Relaxed crystal structures

MnFeB2 (Pmc21), relaxed in PBE:
{"group": "Pmc2_1", "cell": {"a": 2.956, "b": 4.058, "c": 5.438}, "sites": [["Mn", "2a", 0, 0.8719, 0.176], ["Fe", "2b", 0.5, 0.6322, 0.8207], ["B", "2a", 0, 0.3674, 0.0316], ["B", "2b", 0.5, 0.1351, 0.9637]]}

Fe5SiB2 (I4/mcm), relaxed in PBE:
{"group": "I4/mcm", "cell": {"a": 5.507, "c": 10.294}, "sites": [["Fe", "16l", 0.1692, 0.6692, 0.136], ["Fe", "4c", 0, 0, 0], ["Si", "4a", 0, 0, 0.25], ["B", "8h", 0.3809, 0.8809, 0]]}

Mn3FeB4 (Pm), relaxed in PBE:
{"group": "Pm", "cell": {"a": 5.439, "b": 2.972, "c": 4.089, "beta": 89.99}, "sites": [["Fe", "1a", 0.177, 0, 0.12], ["Mn", "1a", 0.6771, 0, 0.3775], ["Mn", "1b", 0.325, 0.5, 0.6215], ["Mn", "1b", 0.8249, 0.5, 0.8762], ["B", "1a", 0.0356, 0, 0.614], ["B", "1a", 0.5349, 0, 0.8835], ["B", "1b", 0.4681, 0.5, 0.1151], ["B", "1b", 0.9672, 0.5, 0.3835]]}

Fe2CoB (Pnma), relaxed in PBE:
{"group": "Pnma", "cell": {"a": 5.241, "b": 6.644, "c": 4.443}, "sites": [["Fe", "8d", 0.1801, 0.0596, 0.3502], ["Co", "4c", 0.0255, 0.25, 0.8634], ["B", "4c", 0.8769, 0.25, 0.4394]]}

Mn3FeB4 (Imm2), relaxed in PBE:
{"group": "Imm2", "cell": {"a": 2.951, "b": 5.912, "c": 7.564}, "sites": [["Fe", "2a", 0, 0, 0.144], ["Mn", "2b", 0, 0.5, 0.1422], ["Mn", "4d", 0, 0.2499, 0.8577], ["B", "2a", 0, 0, 0.4319], ["B", "2b", 0, 0.5, 0.4303], ["B", "4d", 0, 0.2494, 0.5684]]}

MoMn3B4 (Pm), relaxed in PBE:
{"group": "Pm", "cell": {"a": 5.607, "b": 3.005, "c": 4.258, "beta": 90.77}, "sites": [["Mo", "1a", 0.177, 0, 0.122], ["Mn", "1a", 0.6748, 0, 0.3741], ["Mn", "1b", 0.329, 0.5, 0.6171], ["Mn", "1b", 0.8226, 0.5, 0.8721], ["B", "1a", 0.0272, 0, 0.6166], ["B", "1a", 0.5427, 0, 0.8776], ["B", "1b", 0.4815, 0.5, 0.1], ["B", "1b", 0.9564, 0.5, 0.4013]]}

Mn3CoB4 (Pm), relaxed in PBE:
{"group": "Pm", "cell": {"a": 5.365, "b": 3.007, "c": 4.062, "beta": 89.7}, "sites": [["Co", "1a", 0.177, 0, 0.12], ["Mn", "1a", 0.676, 0, 0.3798], ["Mn", "1b", 0.324, 0.5, 0.6235], ["Mn", "1b", 0.8209, 0.5, 0.8741], ["B", "1a", 0.0383, 0, 0.6127], ["B", "1a", 0.5313, 0, 0.8853], ["B", "1b", 0.4618, 0.5, 0.1168], ["B", "1b", 0.9706, 0.5, 0.3792]]}

CrMn3B4 (Pm), relaxed in PBE:
{"group": "Pm", "cell": {"a": 5.467, "b": 2.96, "c": 4.13, "beta": 90.18}, "sites": [["Cr", "1a", 0.177, 0, 0.122], ["Mn", "1a", 0.6745, 0, 0.3756], ["Mn", "1b", 0.3234, 0.5, 0.6183], ["Mn", "1b", 0.8253, 0.5, 0.8764], ["B", "1a", 0.0335, 0, 0.6146], ["B", "1a", 0.5352, 0, 0.8817], ["B", "1b", 0.468, 0.5, 0.109], ["B", "1b", 0.9632, 0.5, 0.3873]]}
